Relaxed surfaces of Re5Ti2W (R-3m)

Miller indices refer to the conventional cell with roughly a = 4.4 Å, c = 21.5 Å. A slab's termination, or an adsorbate's site, needn't be the most stable one. Unless it was free, the lattice is the bulk crystal's, which may come from another functional.

A (11-20) slab (25 Re, 10 Ti and 5 W atoms), relaxed in r2SCAN:
40
Lattice="7.6083 0 0 -2.533 7.1693 0 0 0 23.5199" pbc="T T F"
Ti 5.078 1.801 7.256
Ti -0.003 5.368 7.256
W 0 0 7.472
Re 2.513 0.939 7.497
Re 0.059 2.673 7.484
Re 2.538 3.585 7.513
Re 5.017 4.496 7.484
Re 2.562 6.23 7.497
Re 3.804 0 9.487
W -1.267 3.585 9.521
Re 6.319 0.901 9.563
Ti 1.275 1.791 9.57
Re 3.817 2.671 9.574
Re 1.259 4.498 9.574
Ti 3.8 5.378 9.57
Re -1.243 6.268 9.563
W 0 0 11.76
Re 2.541 0.906 11.76
Ti 5.064 1.778 11.76
Re 0.014 2.693 11.76
Re 2.538 3.585 11.76
Re 5.061 4.476 11.76
Ti 0.011 5.392 11.76
Re 2.534 6.263 11.76
Ti 1.275 1.791 13.95
Re 3.817 2.671 13.946
Re 1.259 4.498 13.946
Ti 3.8 5.378 13.95
Re 3.804 0 14.033
Re 6.319 0.901 13.957
W -1.267 3.585 13.998
Re -1.243 6.268 13.957
W 0 0 16.048
Re 2.513 0.939 16.023
Re 0.059 2.673 16.036
Re 2.538 3.585 16.007
Re 5.017 4.496 16.036
Re 2.562 6.23 16.023
Ti 5.078 1.801 16.264
Ti -0.003 5.368 16.264

A (01-18) slab (25 Re, 10 Ti and 5 W atoms), relaxed in r2SCAN:
40
Lattice="4.39 0 0 0 12.4195 0 0 0 23.5409" pbc="T T F"
Ti 2.195 0.024 7.267
Ti 2.195 6.202 7.259
Re 0 1.626 7.517
Re 2.195 3.124 7.521
Re 0 4.591 7.482
Re 0 7.798 7.48
W 2.195 9.316 7.475
Re 0 10.848 7.513
Re 0 0.006 9.503
W 0 6.222 9.527
Re 2.195 1.528 9.573
Ti 0 3.114 9.584
Re 2.195 4.685 9.57
Re 2.195 7.765 9.584
Ti 0 9.325 9.575
Re 2.195 10.896 9.584
Ti 2.195 0 11.758
Re 0 1.556 11.762
W 2.195 3.115 11.77
Re 0 4.674 11.779
Ti 2.195 6.23 11.783
Re 0 7.788 11.779
Re 2.195 9.325 11.77
Re 0 10.861 11.762
W 0 0.008 14.014
Re 2.195 1.545 13.971
Ti 0 3.116 13.957
Re 2.195 4.701 13.968
Re 0 6.224 14.038
Re 2.195 7.753 13.957
Ti 0 9.325 13.966
Re 2.195 10.884 13.957
Re 2.195 3.106 16.02
Re 0 4.603 16.024
Re 0 7.801 16.028
Re 0 1.639 16.058
W 2.195 9.333 16.066
Re 0 10.851 16.061
Ti 2.195 0.027 16.282
Ti 2.195 6.206 16.274

A (0001) slab (10 Re, 4 Ti and 2 W atoms), relaxed in r2SCAN with the first 6 atoms held:
16
Lattice="4.39 0 0 -2.195 3.8018 0 0 0 28.1924" pbc="T T F"
W 0 2.535 11.845
Re 0 0 12.751
Ti 2.195 1.267 13.649
Re 0 2.535 14.544
Re 0 0 15.432
Re 2.195 1.267 16.32
Re 0 0 7.624
Re 2.195 1.267 8.326
Re 0 2.535 9.046
Ti 0 0 10.031
Re 2.195 1.267 10.932
Ti 0 2.535 17.242
Re 0 0 18.079
W 2.195 1.267 19.085
Re 0 2.535 19.792
Ti 0 0 20.688

A (01-12) slab (15 Re, 6 Ti and 3 W atoms), relaxed in r2SCAN:
24
Lattice="4.39 0 0 0 7.6083 0 0 0 25.5009" pbc="T T F"
Ti 0 5.003 7.556
Re 2.195 3.797 8.459
Re 0 7.581 8.488
Re 0 2.525 9.222
W 2.195 6.339 9.155
Re 2.195 1.288 9.941
Re 0 5.056 10.097
Ti 0 0.001 10.936
Ti 2.195 3.795 10.948
Re 0 2.525 11.848
Re 2.195 6.353 11.85
Re 2.195 1.271 12.75
W 0 5.075 12.75
Re 0 0.017 13.653
Re 2.195 3.798 13.651
Ti 0 2.542 14.564
Ti 2.195 6.355 14.552
Re 0 5.094 15.404
Re 2.195 1.255 15.56
Re 0 0.018 16.279
W 2.195 3.811 16.346
Re 0 2.569 17.013
Re 2.195 6.354 17.042
Ti 0 5.147 17.945

A (01-15) slab (20 Re, 8 Ti and 4 W atoms), relaxed in r2SCAN with the first 12 atoms held:
32
Lattice="4.39 0 0 2.195 9.5714 0 0 0 25.782" pbc="T T F"
Re 2.195 0.502 10.919
Ti 2.195 8.562 11.275
Re 4.39 7.053 11.632
Re 2.195 5.548 11.994
Re 4.39 4.044 12.356
Ti 2.195 2.534 12.713
Re 4.39 1.022 13.069
W 4.39 9.075 13.419
Re 2.195 7.557 13.768
Ti 4.39 6.045 14.124
Re 2.195 4.536 14.481
Re 4.39 3.031 14.843
Re 4.39 5.967 7.603
W 2.195 4.497 7.883
Re 4.39 3.006 8.187
Ti 2.195 1.445 8.317
Re 2.195 9.468 8.903
Re 4.39 8.044 9.165
Re 2.195 6.55 9.475
Ti 4.39 5.028 9.857
Re 2.195 3.502 10.232
W 4.39 1.981 10.532
Re 2.195 1.571 15.167
Ti 4.39 0.018 15.54
Re 4.39 8.089 15.9
W 2.195 6.557 16.319
Re 4.39 5.099 16.542
Ti 2.195 3.596 17.075
Re 4.39 2 17.191
Re 2.195 0.55 17.518
Re 2.195 8.684 17.865
Ti 4.39 7.17 18.289

A (10-10) slab (45 Re, 18 Ti and 9 W atoms), relaxed in r2SCAN:
72
Lattice="4.39 0 0 0 21.521 0 0 0 24.8782" pbc="T T F"
Ti 0 5.513 7.402
Ti 0 16.243 7.431
W 0 0.047 7.544
Re 0 2.753 7.539
Re 0 13.433 7.541
Re 0 8.189 7.584
Re 0 10.807 7.609
Re 0 18.873 7.601
Ti 2.195 1.82 8.535
Re 2.195 4.537 8.638
W 2.195 7.175 8.632
Re 2.195 9.888 8.603
Ti 2.195 12.581 8.552
Re 2.195 17.949 8.604
Re 2.195 20.652 8.608
Re 2.195 15.321 8.653
Re 0 3.564 9.844
Re 0 0.895 9.9
Re 0 6.233 9.912
Ti 0 8.955 9.919
Re 0 11.664 9.941
W 0 14.337 9.872
Re 0 17.016 9.935
Ti 0 19.691 9.905
Re 2.195 2.682 11.131
Re 2.195 10.749 11.147
Ti 2.195 16.13 11.148
Ti 2.195 5.348 11.156
Re 2.195 8.057 11.168
Re 2.195 13.429 11.162
Re 2.195 18.796 11.168
W 2.195 21.508 11.162
Ti 0 1.806 12.424
Re 0 4.478 12.434
W 0 7.174 12.439
Re 0 9.869 12.444
Re 0 15.26 12.443
Re 0 17.934 12.439
Re 0 20.608 12.435
Ti 0 12.541 12.454
Re 2.195 0.918 13.716
Re 2.195 3.598 13.731
Re 2.195 6.29 13.71
Ti 2.195 8.999 13.722
Re 2.195 11.666 13.747
W 2.195 14.36 13.716
Re 2.195 17.072 13.71
Ti 2.195 19.738 13.731
Re 0 2.683 14.937
Re 0 18.853 14.943
W 0 0.011 15.007
Ti 0 5.392 14.959
Re 0 8.115 14.966
Re 0 10.784 15.034
Re 0 13.452 14.978
Ti 0 16.178 14.974
W 2.195 7.172 16.247
Re 2.195 9.811 16.24
Re 2.195 20.548 16.225
Ti 2.195 1.766 16.326
Re 2.195 4.46 16.275
Ti 2.195 12.527 16.343
Re 2.195 15.217 16.27
Re 2.195 17.92 16.274
Re 0 0.915 17.337
Re 0 3.54 17.269
Re 0 6.158 17.295
Re 0 11.595 17.339
W 0 14.3 17.335
Re 0 16.995 17.277
Ti 0 19.625 17.447
Ti 0 8.834 17.476

A (12-38) slab (45 Re, 18 Ti and 9 W atoms), relaxed in r2SCAN:
72
Lattice="8.7839 0 0 4.396 10.754 0 0 0 24.8895" pbc="T T F"
Ti 2.195 1.67 7.426
Ti 6.602 1.687 7.418
Re 2.196 4.451 7.535
W 10.995 7.122 7.547
Re 6.6 4.463 7.556
Re 6.583 7.123 7.617
Re 6.548 9.765 7.592
Re 11.038 9.794 7.61
Ti 4.397 5.346 8.547
Re 4.405 2.636 8.647
Ti 8.793 5.358 8.552
Re 4.393 8.028 8.618
Re 8.794 8.043 8.609
W 8.79 10.744 8.622
Re 4.408 10.752 8.621
Re 8.784 2.612 8.653
Re 2.206 0.924 9.922
Re 6.589 0.94 9.934
W 2.205 3.598 9.873
Re 6.591 3.611 9.851
Re 6.591 6.264 9.936
Re 10.994 6.282 9.916
Ti 6.585 8.987 9.916
Ti 10.998 8.99 9.922
Re 4.411 4.504 11.149
Ti 4.405 1.819 11.16
Ti 8.783 1.811 11.151
Re 8.779 4.493 11.152
Re 4.402 7.19 11.155
W 8.792 7.179 11.171
Re 4.391 9.885 11.174
Re 8.803 9.882 11.176
W 2.202 0.002 12.445
Re 6.594 0.002 12.445
Re 2.212 2.691 12.445
Re 6.586 2.681 12.44
Ti 2.219 5.384 12.442
Ti 6.581 5.375 12.447
Re 6.588 8.068 12.444
Re 10.998 8.078 12.449
Re 4.408 0.874 13.715
Re 8.781 0.877 13.713
Re 4.398 3.569 13.734
W 8.792 3.579 13.718
Re 4.389 6.255 13.74
Re 8.805 6.266 13.737
Ti 4.395 8.94 13.729
Ti 8.8 8.948 13.738
Ti 2.215 1.772 14.973
Ti 6.586 1.769 14.968
Re 2.209 4.495 14.953
Re 6.59 4.477 14.973
Re 10.993 7.147 15.039
W 6.595 7.16 15.016
Re 6.594 9.835 14.968
Re 10.995 9.819 14.955
Re 4.395 8.122 16.243
Re 8.8 8.147 16.237
W 0.01 0.015 16.267
Re 4.392 0.007 16.268
Re 4.407 2.731 16.272
Re 8.789 2.716 16.281
Ti 4.403 5.413 16.343
Ti 8.791 5.401 16.337
Re 2.252 0.993 17.297
Re 6.546 0.965 17.28
Re 2.217 3.636 17.273
W 6.589 3.637 17.343
Re 10.984 6.295 17.334
Re 6.604 6.308 17.354
Ti 6.605 9.089 17.464
Ti 10.982 9.071 17.471

A (1 0 -1 16) slab (45 Re, 18 Ti and 9 W atoms), relaxed in r2SCAN:
72
Lattice="4.39 0 0 0 21.5079 0 0 0 24.904" pbc="T T F"
Ti 0 5.275 7.433
Ti 0 16.003 7.424
Re 0 8.076 7.532
Re 0 2.599 7.581
Re 0 10.711 7.61
Re 0 13.371 7.627
Re 0 18.772 7.566
W 0 21.463 7.56
Re 2.195 0.864 8.646
W 2.195 3.58 8.644
Ti 2.195 8.945 8.556
Re 2.195 11.624 8.59
Re 2.195 14.33 8.616
Ti 2.195 19.682 8.55
Re 2.195 6.224 8.651
Re 2.195 16.947 8.662
Ti 0 1.818 9.919
Re 0 4.51 9.946
W 0 7.189 9.875
Re 0 9.858 9.937
Ti 0 12.572 9.93
Re 0 15.276 9.925
Re 0 17.941 9.863
Re 0 20.614 9.924
Re 2.195 18.836 11.135
Re 2.195 0.016 11.167
Re 2.195 2.711 11.193
Ti 2.195 5.399 11.172
Re 2.195 8.082 11.181
W 2.195 10.766 11.175
Re 2.195 13.469 11.168
Ti 2.195 16.152 11.155
Re 0 0.907 12.44
Re 0 17.028 12.436
Ti 0 19.725 12.431
Re 0 3.586 12.452
Re 0 6.265 12.464
Ti 0 8.955 12.473
Re 0 11.652 12.468
W 0 14.34 12.452
Ti 2.195 1.772 13.732
Re 2.195 4.46 13.711
Re 2.195 7.156 13.737
Ti 2.195 12.527 13.749
Re 2.195 15.21 13.736
W 2.195 17.914 13.729
Re 2.195 20.598 13.723
Re 2.195 9.843 13.769
Re 0 2.662 14.958
Ti 0 5.354 14.985
Re 0 8.066 14.98
Re 0 10.738 15.041
Re 0 13.403 14.979
Ti 0 16.107 14.974
Re 0 18.821 14.967
W 0 21.49 15.029
Re 2.195 11.732 16.242
Re 2.195 0.947 16.253
W 2.195 3.591 16.26
Re 2.195 6.307 16.258
Re 2.195 14.349 16.288
Re 2.195 17.056 16.314
Ti 2.195 19.735 16.348
Ti 2.195 8.998 16.354
Re 0 4.573 17.323
W 0 7.216 17.344
Re 0 9.908 17.338
Re 0 15.309 17.277
Re 0 17.969 17.294
Re 0 20.604 17.372
Ti 0 1.897 17.471
Ti 0 12.676 17.48
